Relaxed structures from a DFT study of the gas-phase reaction Hf(CH3O)3Cp + Si(NH2)4 → Hf(NHSi(NH2)3)(CH3O)3 + CpH; second reactant: a molecular model of an amino group, surface modeled: silicon nitride

They can include metastable forms and fragments. Learned potentials proposed many of the starting structures.

The reactants' complex (8 C, 22 H, 1 Hf, 4 N, 3 O and 1 Si atoms, singlet), relaxed in ωB97X-D3(BJ):
39
pbc="F F F"
Hf 0.214 -0.217 -0.655
C 0.118 -2.243 1.706
H 0.887 -2.842 1.185
H -0.855 -2.756 1.571
H 0.347 -2.25 2.789
O 0.075 -0.929 1.223
C 2.688 0.866 -2.163
H 3.439 1.674 -2.081
H 3.209 -0.1 -2.025
H 2.291 0.886 -3.197
O 1.672 1.045 -1.216
C 1.636 -2.804 -2.056
H 0.914 -2.929 -2.888
H 1.685 -3.764 -1.509
H 2.631 -2.625 -2.506
O 1.274 -1.765 -1.211
C -1.444 0.893 -2.225
H -1.212 1.906 -2.556
C -1.016 -0.301 -2.856
H -0.401 -0.368 -3.754
C -1.508 -1.395 -2.098
H -1.334 -2.449 -2.311
C -2.231 -0.879 -0.998
H -2.72 -1.466 -0.22
C -2.191 0.536 -1.073
H -2.651 1.215 -0.355
N -0.736 3.191 3.204
H -1.609 3.679 3.081
H 0.019 3.817 3.434
Si -0.436 1.693 2.423
N -1.964 0.91 2.431
H -1.96 -0.027 2.052
H -2.507 0.953 3.281
N -0.02 1.791 0.702
H 0.921 2.145 0.543
H -0.649 2.41 0.203
N 0.987 1.097 3.157
H 1.102 1.189 4.155
H 1.337 0.214 2.813
